Relaxed point defects in Mg2CdSeS2 (Cmc21)

Each is one defect in a periodic cell, named by the atoms that it adds and removes. Nearby atoms may have rearranged, and its site needn't be the most stable one. Unless it was free, the lattice is the bulk crystal's, which may come from another functional.

Cu in place of one Mg atom (Cd8CuMg15S16Se8, charge -1), relaxed in r2SCAN+rVV10:
48
Lattice="0 -7.112 6.6439 0 -7.112 -6.6439 12.3793 0 0" pbc="T T T"
S 2.165 -5.981 -4.284
S 4.025 -9.547 -4.202
S 8.336 -9.528 -4.189
S 10.231 -5.966 -4.203
Se 12.372 -9.407 -4.111
Se 6.19 -5.829 -4.098
Cd 0.062 -4.854 -3.48
Cd 6.163 -8.39 -3.441
Mg 2.143 -8.214 -3.363
Mg 3.995 -4.706 -3.361
Mg 10.237 -8.245 -3.331
Mg 8.347 -4.698 -3.324
S 8.352 -11.817 -0.869
S 2.144 -8.25 -0.902
S 10.23 -8.256 -0.878
S 4.023 -4.674 -0.897
S 8.338 -4.705 -0.869
S 10.23 -1.14 -0.876
S 2.165 -1.035 -0.855
S 3.969 -11.856 -0.848
Se 6.166 -8.405 -0.772
Se 12.372 -4.813 -0.804
Se 6.195 -1.279 -0.77
Se 0.124 -12.023 -0.73
Cd 0.012 -9.475 -0.15
Cd 6.134 -12.92 -0.134
Cd 6.158 -5.834 -0.121
Cd 0.069 -2.231 -0.143
Cu 2.238 -13.117 0.047
Mg 10.291 -13.066 -0.02
Mg 3.991 -9.588 -0.013
Mg 8.338 -9.533 -0.01
Mg 2.138 -5.973 -0.027
Mg 10.245 -5.975 -0.001
Mg 3.993 -2.375 -0.016
Mg 8.349 -2.417 0.003
S 4.022 -9.517 2.444
S 8.339 -9.526 2.444
S 2.147 -5.971 2.413
S 10.229 -5.97 2.448
Se 0.004 -9.383 2.53
Se 6.176 -5.827 2.545
Cd 6.173 -8.391 3.213
Mg 10.237 -8.252 3.321
Cd 0.016 -4.841 3.292
Mg 8.339 -4.7 3.328
Mg 2.144 -8.223 3.365
Mg 4.002 -4.705 3.373

Cu in place of one Mg atom (Cd8CuMg15S16Se8, charge +1, atomic moments summing to 1.5 μB), relaxed in r2SCAN+rVV10:
48
Lattice="0 -7.112 6.6439 0 -7.112 -6.6439 12.3793 0 0" pbc="T T T"
S 2.084 -5.968 -4.303
S 4.029 -9.526 -4.207
S 8.34 -9.53 -4.195
S 10.215 -5.975 -4.18
Se 12.368 -9.405 -4.084
Se 6.165 -5.835 -4.122
Cd 6.188 -8.391 -3.452
Mg 2.144 -8.251 -3.355
Cd 12.345 -4.821 -3.423
Mg 4.01 -4.696 -3.365
Mg 10.215 -8.255 -3.309
Mg 8.321 -4.692 -3.315
S 3.928 -11.904 -0.887
S 8.371 -11.818 -0.873
S 10.26 -8.278 -0.856
S 2.157 -8.24 -0.912
S 4.006 -4.656 -0.916
S 8.33 -4.729 -0.868
S 10.241 -1.15 -0.873
Se 6.154 -8.431 -0.787
Se 0.014 -4.798 -0.778
Se 6.198 -1.291 -0.806
S 2.146 -0.956 -0.846
Se 0.163 -12.019 -0.742
Cd 6.195 -12.977 -0.132
Cd 0.044 -9.378 -0.091
Cd 6.148 -5.841 -0.131
Cd 0.016 -2.242 -0.094
Mg 10.251 -13.116 0.03
Mg 3.988 -9.568 -0.001
Mg 8.337 -9.534 0.003
Mg 2.159 -5.965 -0.019
Mg 10.239 -5.976 0.014
Mg 4.036 -2.372 -0.002
Mg 8.346 -2.441 0.004
Cu 2.218 -13.08 0.07
S 4.019 -9.528 2.439
S 8.345 -9.533 2.444
S 2.164 -5.973 2.413
S 10.254 -5.963 2.469
Se 6.188 -5.834 2.532
Se 0.018 -9.383 2.559
Cd 6.191 -8.395 3.178
Cd 0.041 -4.854 3.195
Mg 10.221 -8.252 3.322
Mg 2.168 -8.217 3.321
Mg 4.033 -4.7 3.291
Mg 8.346 -4.695 3.317

Cu in place of one Mg atom (Cd8CuMg15S16Se8, charge +3), relaxed in r2SCAN+rVV10:
48
Lattice="0 -7.112 6.6439 0 -7.112 -6.6439 12.3793 0 0" pbc="T T T"
S 2.152 -5.954 -4.265
S 8.409 -9.55 -4.16
S 4.096 -9.511 -4.169
S 10.314 -6.084 -4.066
Se 6.195 -5.877 -4.105
Se 0.185 -9.772 -3.539
Cd 6.261 -8.419 -3.365
Cd 0.067 -4.887 -3.399
Mg 4.047 -4.697 -3.362
Mg 2.307 -8.156 -3.326
Mg 8.339 -4.773 -3.255
Mg 10.257 -8.368 -3.159
Se 0.619 -11.171 -1.523
S 2.79 -11.465 -1.087
S 2.126 -7.987 -0.922
S 4.139 -4.572 -0.931
S 8.54 -11.807 -0.849
S 10.214 -8.327 -0.755
S 8.221 -4.774 -0.837
Se 6.234 -1.34 -0.824
S 10.233 -1.192 -0.803
S 2.199 -1.026 -0.816
Se 6.129 -8.49 -0.721
Se 12.303 -4.845 -0.657
Cd 0.09 -2.27 -0.614
Mg 2.282 -5.779 -0.099
Cd 6.662 -13.218 0.027
Mg 3.851 -9.346 0.031
Mg 10.042 -6.046 -0.012
Cd 6.098 -5.916 0.022
Mg 8.328 -2.533 0.047
Mg 4.071 -2.349 0.046
Mg 8.295 -9.566 0.108
Cu 2.31 -13.256 0.17
Mg 10.087 -13.28 0.211
Cd 0.08 -8.956 0.161
Cd 12.341 -5.189 2.233
S 2.233 -6.108 2.304
S 4.038 -9.563 2.414
S 10.077 -6.083 2.437
S 8.335 -9.628 2.514
Se 0.02 -9.408 2.73
Se 6.104 -5.832 2.709
Cd 6.189 -8.433 3.155
Mg 3.907 -4.67 3.233
Mg 8.292 -4.698 3.345
Mg 2.25 -8.276 3.389
Mg 10.152 -8.316 3.376

Cu in place of one Mg atom (Cd8CuMg15S16Se8, atomic moments summing to 0.8 μB), relaxed in r2SCAN+rVV10:
48
Lattice="0 -7.112 6.6439 0 -7.112 -6.6439 12.3793 0 0" pbc="T T T"
S 2.126 -5.946 -4.301
S 4.018 -9.528 -4.213
S 8.332 -9.528 -4.192
S 10.225 -5.978 -4.184
Se 12.369 -9.42 -4.081
Se 6.175 -5.827 -4.109
Cd 6.17 -8.387 -3.446
Mg 2.135 -8.218 -3.376
Cd 0.007 -4.833 -3.437
Mg 4.003 -4.686 -3.365
Mg 10.223 -8.259 -3.314
Mg 8.332 -4.697 -3.317
S 3.96 -11.841 -0.857
S 8.381 -11.821 -0.868
S 10.264 -8.288 -0.861
S 2.167 -8.24 -0.922
S 4.012 -4.654 -0.909
S 8.338 -4.721 -0.866
S 10.225 -1.16 -0.875
S 2.103 -1.012 -0.862
Se 6.181 -8.399 -0.782
Se 0 -4.826 -0.783
Se 6.185 -1.277 -0.786
Se 0.152 -12.045 -0.73
Cd 6.169 -12.937 -0.13
Cd 0.06 -9.422 -0.113
Cd 6.151 -5.828 -0.125
Cd 0.02 -2.266 -0.108
Cu 2.218 -13.102 0.03
Mg 10.267 -13.123 0.019
Mg 4.019 -9.554 -0.008
Mg 8.342 -9.535 -0.002
Mg 2.156 -5.969 -0.028
Mg 10.241 -5.99 0.008
Mg 3.995 -2.362 -0.018
Mg 8.334 -2.434 0.003
S 4.021 -9.511 2.441
S 8.336 -9.532 2.446
S 2.172 -5.975 2.41
Se 0.005 -9.385 2.54
S 10.247 -5.969 2.465
Se 6.183 -5.822 2.542
Cd 6.18 -8.385 3.197
Cd 0.047 -4.866 3.224
Mg 10.223 -8.256 3.32
Mg 2.147 -8.225 3.335
Mg 4.023 -4.692 3.342
Mg 8.344 -4.696 3.322

Cu in place of one Mg atom (Cd8CuMg15S16Se8, charge +2, atomic moments summing to 0.8 μB), relaxed in r2SCAN+rVV10:
48
Lattice="0 -7.112 6.6439 0 -7.112 -6.6439 12.3793 0 0" pbc="T T T"
S 8.322 -9.523 -4.199
Se 12.367 -9.328 -4.171
S 10.259 -5.956 -4.227
S 2.177 -5.935 -4.163
S 4.022 -9.567 -4.124
Se 6.227 -5.874 -4.108
Mg 2.139 -8.259 -3.352
Mg 10.205 -8.242 -3.355
Cd 12.371 -4.807 -3.435
Cd 6.189 -8.427 -3.349
Mg 4.108 -4.694 -3.295
Mg 8.361 -4.699 -3.276
Se 0.418 -11.641 -1.037
S 2.673 -11.776 -0.856
S 8.696 -11.771 -0.898
S 10.161 -8.217 -0.913
S 2.123 -8.129 -0.939
S 4.134 -4.681 -0.866
S 2.237 -1.153 -0.897
S 10.249 -1.12 -0.886
S 8.278 -4.763 -0.838
Se 12.372 -4.793 -0.793
Se 6.231 -1.319 -0.799
Se 6.086 -8.549 -0.701
Cd 0.024 -2.246 -0.166
Cd 12.346 -9.097 -0.083
Mg 2.187 -5.872 -0.091
Mg 10.503 -13.134 0.024
Mg 8.344 -9.53 0.047
Mg 10.21 -5.958 -0.023
Cd 6.171 -5.948 0.03
Mg 8.377 -2.485 0.003
Cd 6.939 -13.25 0.068
Mg 3.816 -9.478 0.08
Mg 4.109 -2.44 0.075
Cu 2.356 -13.619 0.39
S 2.088 -6.053 2.326
S 10.201 -5.984 2.42
S 4.034 -9.557 2.467
S 8.345 -9.545 2.475
Se 12.372 -9.391 2.523
Se 6.1 -5.804 2.729
Cd 12.359 -4.795 2.864
Cd 6.198 -8.399 3.176
Mg 2.145 -8.277 3.29
Mg 10.223 -8.25 3.312
Mg 3.83 -4.746 3.284
Mg 8.343 -4.683 3.302

Na in place of one Mg atom (Cd8Mg15NaS16Se8, charge +1), relaxed in r2SCAN+rVV10:
48
Lattice="0 -7.112 6.6439 0 -7.112 -6.6439 12.3793 0 0" pbc="T T T"
Na 3.52 -6.717 -6.138
S 10.192 -5.972 -4.251
S 3.967 -9.456 -4.201
S 8.245 -9.497 -4.227
Se 6.14 -5.803 -4.197
Se 12.298 -9.491 -3.995
S 2.124 -5.992 -4.024
Cd 12.355 -4.908 -3.467
Cd 6.139 -8.321 -3.387
Mg 10.154 -8.243 -3.38
Mg 8.292 -4.692 -3.372
Mg 2.032 -8.245 -3.272
Mg 3.992 -4.665 -3.332
S 4.225 -11.725 -0.911
S 8.657 -11.721 -0.932
S 10.142 -8.121 -0.93
S 4.124 -4.784 -0.909
S 8.276 -4.627 -0.925
S 10.066 -1.197 -0.911
Se 0.477 -12.734 -0.832
Se 6.157 -8.441 -0.755
S 2.148 -8.279 -0.839
Se -0.001 -4.789 -0.801
Se 6.07 -1.097 -0.793
Cd 6.436 -12.664 -0.215
Mg 2.169 -5.941 -0.091
Cd 6.279 -5.943 -0.089
Mg 10.375 -13.207 -0.034
Mg 8.353 -9.488 0.001
Cd 12.296 -8.863 0.013
Mg 10.176 -5.837 -0.033
Mg 8.179 -2.367 -0.019
Cd 12.163 -2.304 -0.005
Mg 4.007 -9.577 0.097
Mg 4.519 -2.768 0.189
S 2.203 -5.913 2.336
S 8.239 -9.519 2.427
S 10.223 -5.993 2.401
S 3.917 -9.465 2.549
Se 12.272 -9.439 2.516
Se 6.206 -5.774 2.547
Cd 6.109 -8.339 3.17
Mg 1.991 -8.135 3.242
Cd 0.021 -4.964 3.227
Mg 10.123 -8.26 3.299
Mg 8.384 -4.658 3.279
Mg 4.042 -4.651 3.357
S 1.442 -7.671 5.655

Na in place of one Mg atom (Cd8Mg15NaS16Se8, charge +3), loosely relaxed in r2SCAN+rVV10:
48
Lattice="0 -7.112 6.6439 0 -7.112 -6.6439 12.3793 0 0" pbc="T T T"
S 4.044 -9.411 -4.272
S 8.385 -9.536 -4.183
Se 6.081 -5.841 -4.238
S 2.053 -5.944 -4.106
S 10.23 -6.114 -4.045
Se 0.177 -9.863 -3.389
Cd 6.226 -8.382 -3.443
Cd 12.348 -4.902 -3.356
Mg 8.237 -4.791 -3.291
Mg 3.942 -4.685 -3.281
Mg 2.253 -8.155 -3.246
Mg 10.229 -8.395 -3.119
Se 0.753 -11.232 -1.443
S 2.946 -11.328 -1.215
S 8.689 -11.766 -0.867
S 8.175 -4.767 -0.871
S 4.166 -4.661 -0.881
S 2.153 -1.081 -0.881
Se 6.133 -8.491 -0.785
S 2.08 -7.986 -0.85
Se 6.154 -1.296 -0.803
S 10.156 -1.183 -0.826
S 10.196 -8.319 -0.723
Cd 0.034 -2.24 -0.743
Se 12.233 -4.816 -0.612
Cd 6.851 -13.196 -0.059
Mg 2.209 -5.763 -0.114
Mg 3.969 -2.431 -0.053
Mg 3.863 -9.298 0.031
Mg 9.995 -6.032 -0.015
Mg 8.267 -2.528 0.023
Mg 8.276 -9.554 0.112
Cd 6.135 -5.963 0.081
Mg 10.179 -13.291 0.223
Cd 0.051 -9.008 0.182
Na 3.529 -13.463 0.409
Cd 12.304 -5.174 2.199
S 2.205 -6.088 2.295
S 4.015 -9.575 2.412
S 10.038 -6.086 2.427
S 8.266 -9.63 2.515
Se 12.337 -9.423 2.753
Se 6.089 -5.807 2.754
Mg 3.88 -4.585 3.109
Cd 6.136 -8.422 3.178
Mg 8.296 -4.676 3.336
Mg 2.214 -8.27 3.358
Mg 10.092 -8.314 3.355

Na in place of one Mg atom (Cd8Mg15NaS16Se8, charge +2, atomic moments summing to 0.6 μB), relaxed in r2SCAN+rVV10:
48
Lattice="0 -7.112 6.6439 0 -7.112 -6.6439 12.3793 0 0" pbc="T T T"
Na 3.605 -6.879 -6.133
S 8.263 -9.488 -4.228
S 3.968 -9.427 -4.239
S 2.062 -5.949 -4.177
S 10.193 -5.943 -4.162
Se 6.142 -5.796 -4.213
Se 12.301 -9.424 -3.937
Cd 6.158 -8.307 -3.413
Cd 12.351 -4.875 -3.378
Mg 3.973 -4.67 -3.409
Mg 2.057 -8.182 -3.287
Mg 10.121 -8.221 -3.316
Mg 8.264 -4.667 -3.337
S 4.136 -4.819 -0.983
Se 0.488 -12.877 -0.875
S 4.128 -11.782 -0.888
S 8.641 -11.736 -0.913
S 2.158 -8.264 -0.854
S 10.134 -8.131 -0.873
S 8.265 -4.627 -0.894
S 10.081 -1.183 -0.881
Se 6.171 -8.488 -0.788
Se 6.061 -1.106 -0.801
Se 0.009 -4.82 -0.724
Cd 6.397 -12.657 -0.226
Cd 6.27 -5.994 -0.123
Mg 2.219 -5.942 -0.08
Mg 8.348 -9.51 0.037
Cd 12.313 -8.804 0.038
Mg 10.148 -5.849 0.004
Mg 8.178 -2.359 -0.018
Mg 10.271 -13.227 0.088
Mg 4.018 -9.59 0.056
Cd 12.091 -2.361 0.086
Mg 4.65 -2.887 0.21
S 2.274 -5.89 2.346
S 3.978 -9.469 2.5
S 8.263 -9.5 2.457
S 10.259 -5.976 2.459
Se 6.221 -5.744 2.52
Se 12.317 -9.414 2.55
Cd 0.084 -4.898 2.996
Mg 2.083 -8.143 3.143
Cd 6.135 -8.309 3.167
Mg 10.149 -8.26 3.324
Mg 8.391 -4.637 3.296
Mg 4.092 -4.598 3.379
S 1.359 -7.742 5.574

Na in place of one Mg atom (Cd16Mg31NaS32Se16, charge -1), relaxed in r2SCAN+rVV10:
96
Lattice="0 -14.2241 0 -12.3793 -7.112 0 0 -7.112 -13.2878" pbc="T T T"
Na -10.165 -13.129 -13.258
S -10.23 -20.199 -10.851
S -8.34 -23.751 -10.848
S -2.162 -20.192 -10.845
S -8.352 -16.641 -10.849
S -4.05 -16.636 -10.849
S -2.163 -13.084 -10.844
Se -6.192 -12.928 -10.755
S -4.032 -9.528 -10.847
Se -0.005 -9.386 -10.753
Se -6.191 -20.042 -10.734
Se -0.014 -16.49 -10.75
S -10.224 -13.083 -10.639
Cd -12.374 -26.176 -10.07
Cd -6.189 -22.615 -10.101
Cd -6.208 -15.489 -10.1
Cd -0.006 -11.943 -10.096
Mg -10.233 -22.482 -9.983
Mg -8.353 -18.912 -9.976
Mg -4.031 -18.911 -9.972
Mg -2.161 -15.363 -9.979
Mg -4.044 -11.804 -9.971
Mg -2.148 -8.243 -9.975
Mg -10.232 -15.359 -9.937
Mg -8.346 -11.802 -9.932
S -10.228 -22.476 -7.534
S -8.345 -18.923 -7.531
S -4.033 -18.912 -7.527
S -10.233 -15.39 -7.491
S -2.165 -15.359 -7.535
S -8.316 -11.798 -7.483
S -4.035 -11.803 -7.525
S -2.159 -8.249 -7.525
Se -6.188 -15.506 -7.434
Se -0.006 -11.959 -7.434
Se -6.182 -8.398 -7.442
Se -0.023 -4.837 -7.394
Cd -6.185 -20.06 -6.782
Cd -0.01 -16.497 -6.771
Mg -8.338 -16.646 -6.65
Mg -10.227 -13.087 -6.673
Mg -2.158 -13.089 -6.652
Cd -6.177 -12.949 -6.74
Mg -8.336 -9.519 -6.651
Cd -0.012 -9.396 -6.75
Mg -10.23 -20.2 -6.648
Mg -4.038 -16.639 -6.644
Mg -4.036 -9.53 -6.641
Mg -2.164 -5.976 -6.633
S -10.228 -20.196 -4.213
S -8.341 -16.626 -4.22
S -4.045 -16.64 -4.201
S -10.229 -13.082 -4.214
S -2.163 -13.091 -4.219
S -8.329 -9.527 -4.22
S -4.043 -9.531 -4.2
S -2.164 -5.976 -4.194
Se -6.188 -12.942 -4.091
Se -0.008 -9.38 -4.103
Se -6.178 -5.836 -4.134
Se -0.021 -2.272 -4.123
Cd -6.198 -15.507 -3.421
Cd -0.006 -11.95 -3.407
Cd -6.196 -8.386 -3.418
Cd -0.001 -4.832 -3.443
Mg -8.331 -18.909 -3.343
Mg -10.227 -15.36 -3.326
Mg -2.159 -15.357 -3.318
Mg -8.352 -11.799 -3.329
Mg -4.029 -11.808 -3.32
Mg -10.23 -8.264 -3.343
Mg -2.16 -8.251 -3.318
Mg -4.043 -4.693 -3.32
S -8.209 -18.814 -0.965
S -10.237 -8.437 -0.966
S -10.238 -15.366 -0.882
S -2.159 -15.36 -0.878
S -8.338 -11.846 -0.887
S -4.063 -11.795 -0.881
S -2.183 -8.238 -0.881
S -4.017 -4.686 -0.883
Se -6.171 -15.486 -0.769
Se -0.082 -11.917 -0.804
Se -6.207 -8.386 -0.769
Se -0.019 -4.876 -0.788
Cd -6.188 -12.938 -0.11
Cd -12.376 -9.405 -0.14
Cd -0.027 -9.408 -0.137
Cd -6.203 -5.798 -0.14
Mg -8.333 -16.634 -0.018
Mg -10.237 -13.095 -0.013
Mg -2.165 -13.067 -0.014
Mg -8.367 -9.561 -0.022
Mg -4.054 -9.523 -0.009
Mg -2.167 -5.979 -0.002
Mg -4.03 -2.417 -0.007

Ag in place of one Mg atom (AgCd8Mg15S16Se8, charge -1), relaxed in r2SCAN+rVV10:
48
Lattice="0 -7.112 6.6439 0 -7.112 -6.6439 12.3793 0 0" pbc="T T T"
S 4.027 -9.523 -4.214
S 8.334 -9.53 -4.194
S 10.22 -5.97 -4.206
Se 12.372 -9.39 -4.113
Se 6.188 -5.83 -4.1
S 2.15 -5.97 -4.048
Cd 6.168 -8.388 -3.44
Cd 0.009 -4.831 -3.432
Mg 2.143 -8.246 -3.305
Mg 10.23 -8.245 -3.335
Mg 4.027 -4.687 -3.305
Mg 8.34 -4.698 -3.332
S 8.35 -11.807 -0.872
S 4.13 -11.75 -0.942
S 2.141 -8.269 -0.857
S 10.204 -8.241 -0.89
S 4.059 -4.698 -0.857
S 8.346 -4.683 -0.884
S 2.148 -1.232 -0.947
S 10.219 -1.138 -0.876
Se 12.373 -11.951 -0.798
Se 6.195 -8.379 -0.782
Se 12.349 -4.84 -0.766
Se 6.195 -1.277 -0.771
Cd 6.169 -12.928 -0.127
Cd 12.356 -9.438 -0.149
Cd 6.201 -5.834 -0.116
Cd 0.025 -2.266 -0.135
Mg 10.255 -13.07 -0.017
Mg 4.037 -9.549 -0.012
Mg 8.339 -9.533 -0.007
Mg 2.142 -5.975 -0.037
Mg 10.215 -5.978 0.003
Mg 4.014 -2.404 -0.017
Mg 8.343 -2.411 0.003
Ag 2.258 -13.131 0.073
S 4.049 -9.527 2.434
S 8.338 -9.529 2.443
S 2.148 -5.973 2.409
S 10.21 -5.978 2.442
Se 12.357 -9.387 2.516
Se 6.199 -5.834 2.534
Cd 6.182 -8.388 3.217
Cd 0.001 -4.837 3.231
Mg 2.142 -8.253 3.296
Mg 10.226 -8.251 3.324
Mg 4.028 -4.694 3.305
Mg 8.341 -4.694 3.332

Ag in place of one Mg atom (AgCd8Mg15S16Se8, charge +1, atomic moments summing to 1.4 μB), relaxed in r2SCAN+rVV10:
48
Lattice="0 -7.112 6.6439 0 -7.112 -6.6439 12.3793 0 0" pbc="T T T"
S 4.027 -9.504 -4.236
S 8.34 -9.534 -4.199
S 10.198 -5.981 -4.165
Se 12.363 -9.399 -4.067
S 2.036 -5.967 -4.111
Se 6.157 -5.834 -4.136
Cd 6.189 -8.388 -3.473
Cd 12.29 -4.8 -3.36
Mg 2.144 -8.275 -3.313
Mg 10.204 -8.256 -3.299
Mg 4.009 -4.702 -3.349
Mg 8.303 -4.698 -3.318
S 4.092 -11.804 -0.993
S 8.387 -11.807 -0.877
S 2.154 -8.254 -0.877
S 10.24 -8.26 -0.852
S 4.027 -4.679 -0.906
S 8.333 -4.717 -0.876
S 2.137 -1.115 -0.917
S 10.232 -1.15 -0.86
Se 0.042 -11.946 -0.78
Se 6.18 -8.421 -0.81
Se 6.207 -1.286 -0.814
Se 12.368 -4.811 -0.724
Cd 6.227 -12.97 -0.143
Cd 0.015 -9.341 -0.07
Cd 6.171 -5.848 -0.147
Cd 12.375 -2.252 -0.074
Mg 4.025 -9.542 -0.012
Mg 8.338 -9.533 0.012
Mg 2.159 -5.967 -0.028
Mg 10.21 -5.975 0.036
Mg 4.058 -2.395 -0.024
Mg 8.342 -2.44 0.005
Ag 2.265 -13.06 0.086
Mg 10.222 -13.124 0.052
S 4.039 -9.547 2.421
S 8.347 -9.54 2.447
S 2.173 -5.976 2.408
S 10.245 -5.972 2.479
Se 6.217 -5.849 2.504
Se 12.375 -9.381 2.57
Cd 6.193 -8.403 3.173
Cd 0.041 -4.857 3.155
Mg 4.07 -4.687 3.21
Mg 10.209 -8.251 3.339
Mg 2.174 -8.242 3.266
Mg 8.349 -4.692 3.319

Ag in place of one Mg atom (AgCd8Mg15S16Se8, charge +3), loosely relaxed in r2SCAN+rVV10:
48
Lattice="0 -7.112 6.6439 0 -7.112 -6.6439 12.3793 0 0" pbc="T T T"
S 3.961 -9.523 -4.252
S 8.226 -9.48 -4.292
S 2.031 -5.902 -4.081
Se 6.167 -5.867 -4.15
S 10.198 -5.947 -4.148
Se 12.227 -9.392 -3.962
Mg 2.059 -8.351 -3.387
Cd 6.103 -8.405 -3.432
Mg 4.103 -4.631 -3.351
Mg 10.04 -8.234 -3.312
Mg 8.256 -4.665 -3.332
Cd 12.182 -4.771 -3.18
S 4.451 -11.673 -1.023
S 8.646 -11.676 -0.952
S 2.07 -8.249 -0.945
S 10.061 -8.116 -0.885
S 4.08 -4.833 -0.942
S 8.221 -4.576 -0.92
S 2.06 -1.473 -0.895
S 10.104 -1.12 -0.902
Se 5.84 -1.023 -0.873
Se 6.094 -8.504 -0.806
Se 12.368 -4.809 -0.57
Cd 6.232 -5.97 -0.191
Cd 6.555 -12.752 -0.073
Mg 8.109 -2.315 -0.068
Mg 3.893 -9.545 0.023
Cd 12.241 -8.834 -0.016
Mg 2.228 -6.014 0.018
Mg 10.05 -5.845 -0.01
Mg 4.008 -2.637 -0.008
Cd 12.185 -2.184 0.043
Mg 10.106 -13.204 0.124
Mg 8.275 -9.477 0.051
Se 1.526 -12.447 0.481
S 3.971 -9.52 2.418
S 10.194 -5.982 2.426
Se 6.251 -5.813 2.44
S 8.254 -9.511 2.469
Se 12.276 -9.436 2.51
S 2.196 -6.039 2.493
Cd 0.012 -4.855 2.52
Cd 6.107 -8.33 3.094
Mg 4.125 -4.688 3.179
Mg 8.348 -4.626 3.246
Mg 2.067 -8.345 3.303
Mg 10.137 -8.243 3.296
Ag 3.397 -6.633 6.044

Ag in place of one Mg atom (AgCd8Mg15S16Se8, atomic moments summing to 0.7 μB), relaxed in r2SCAN+rVV10:
48
Lattice="0 -7.112 6.6439 0 -7.112 -6.6439 12.3793 0 0" pbc="T T T"
S 4.019 -9.501 -4.233
S 8.33 -9.529 -4.196
S 10.215 -5.981 -4.179
Se 12.367 -9.408 -4.075
S 2.097 -5.937 -4.096
Se 6.169 -5.824 -4.119
Cd 6.171 -8.381 -3.455
Cd 12.338 -4.812 -3.375
Mg 10.214 -8.26 -3.315
Mg 2.138 -8.238 -3.329
Mg 4.018 -4.676 -3.325
Mg 8.321 -4.699 -3.323
S 4.104 -11.734 -0.954
S 8.394 -11.816 -0.869
S 2.167 -8.255 -0.885
S 10.24 -8.281 -0.868
S 4.042 -4.676 -0.88
S 8.346 -4.703 -0.878
S 2.085 -1.185 -0.934
S 10.219 -1.164 -0.869
Se 0.044 -11.972 -0.804
Se 6.213 -8.374 -0.796
Se 6.183 -1.271 -0.786
Se 12.354 -4.861 -0.731
Cd 6.19 -12.934 -0.136
Cd 0.033 -9.383 -0.106
Cd 6.185 -5.826 -0.124
Cd 12.369 -2.304 -0.099
Ag 2.251 -13.102 0.049
Mg 10.246 -13.136 0.032
Mg 4.063 -9.515 -0.011
Mg 8.342 -9.539 0.006
Mg 2.163 -5.973 -0.034
Mg 10.207 -6.001 0.017
Mg 4.005 -2.384 -0.03
Mg 8.325 -2.43 0.003
S 4.041 -9.521 2.429
S 8.333 -9.535 2.448
S 2.183 -5.983 2.409
Se 12.357 -9.39 2.532
S 10.23 -5.978 2.466
Se 6.207 -5.831 2.53
Cd 0.043 -4.867 3.145
Cd 6.183 -8.385 3.203
Mg 2.143 -8.258 3.289
Mg 10.212 -8.258 3.329
Mg 4.052 -4.672 3.273
Mg 8.346 -4.689 3.326

Ag in place of one Mg atom (AgCd8Mg15S16Se8, charge +2, atomic moments summing to 0.7 μB), relaxed in r2SCAN+rVV10:
48
Lattice="0 -7.112 6.6439 0 -7.112 -6.6439 12.3793 0 0" pbc="T T T"
S 3.975 -9.468 -4.306
S 8.273 -9.525 -4.212
S 1.791 -5.82 -4.171
Se 6.082 -5.844 -4.189
Se 12.265 -9.409 -3.968
S 10.112 -5.977 -4.05
Cd 6.133 -8.379 -3.47
Mg 2.066 -8.28 -3.453
Mg 3.985 -4.621 -3.471
Mg 8.171 -4.674 -3.318
Mg 10.087 -8.272 -3.249
Cd 12.046 -4.71 -3.093
S 4.377 -11.648 -1.028
S 2.157 -8.211 -0.995
S 4.05 -4.746 -1.027
S 2.066 -1.463 -0.961
S 8.628 -11.808 -0.852
S 8.313 -4.639 -0.898
Se 6.151 -1.228 -0.85
Se 6.237 -8.391 -0.83
S 10.204 -8.271 -0.824
S 10.201 -1.103 -0.839
Se 12.344 -4.87 -0.514
Cd 6.432 -12.921 -0.162
Cd 6.202 -5.851 -0.184
Mg 4.059 -9.453 -0.072
Mg 4.088 -2.503 -0.084
Mg 8.328 -9.565 0.046
Cd 0.038 -8.994 0.029
Mg 2.256 -5.976 -0.012
Mg 10.066 -5.996 0.031
Mg 8.272 -2.383 -0.002
Cd 12.254 -2.24 0.021
Mg 10.352 -13.171 0.211
Se 0.946 -12.401 0.459
S 3.99 -9.483 2.344
S 8.277 -9.527 2.465
S 2.218 -6.009 2.46
S 10.17 -5.99 2.475
Se 6.228 -5.806 2.462
Cd 0.003 -4.877 2.511
Se 12.267 -9.388 2.587
Cd 6.134 -8.342 3.141
Mg 4.121 -4.617 3.201
Mg 2.096 -8.321 3.265
Mg 10.115 -8.238 3.365
Mg 8.332 -4.656 3.354
Ag 2.953 -6.401 5.877

As in place of one S atom (AsCd8Mg16S15Se8, charge +1), relaxed in r2SCAN+rVV10:
48
Lattice="0 -7.112 6.6439 0 -7.112 -6.6439 12.3793 0 0" pbc="T T T"
Cd 12.099 -4.756 -4.416
S 9.946 -6.04 -4.335
S 8.3 -9.519 -4.207
Se 0.036 -9.398 -4.223
S 3.952 -9.343 -4.057
Se 5.978 -5.78 -4.019
Cd 6.204 -8.318 -3.382
Mg 10.239 -8.278 -3.435
Mg 8.192 -4.677 -3.355
Mg 2.024 -8.27 -2.983
As 1.592 -5.684 -3.004
Mg 3.975 -4.588 -2.898
S 10.245 -8.281 -0.989
S 4.125 -11.808 -0.902
S 8.319 -11.808 -0.918
Se 0.356 -5.034 -0.933
S 8.472 -4.699 -0.927
S 2.205 -1.243 -0.923
S 10.269 -1.234 -0.932
Se 12.315 -11.936 -0.697
Se 6.226 -8.396 -0.742
Se 6.241 -1.269 -0.709
S 2.255 -8.358 -0.552
S 4.214 -4.662 -0.477
Cd 0.061 -2.392 -0.283
Mg 10.356 -6.018 -0.159
Mg 10.101 -13.198 -0.107
Cd 12.356 -9.288 -0.09
Cd 6.221 -12.959 -0.024
Mg 8.371 -9.541 -0.031
Cd 6.41 -5.878 -0.039
Mg 8.371 -2.455 0.007
Mg 4.175 -9.639 0.134
Mg 4.099 -2.325 0.168
Mg 2.385 -6.065 0.291
S 10.214 -5.94 2.319
S 8.307 -9.526 2.41
Se 12.273 -9.27 2.544
S 4.121 -9.589 2.552
Se 6.227 -5.847 2.589
S 2.164 -5.958 2.797
Cd 12.257 -4.769 3.174
Mg 2.162 -8.424 3.27
Cd 6.214 -8.373 3.292
Mg 10.124 -8.198 3.279
Mg 8.346 -4.666 3.29
Mg 4.181 -4.536 3.298
Mg 2.142 -5.981 5.481
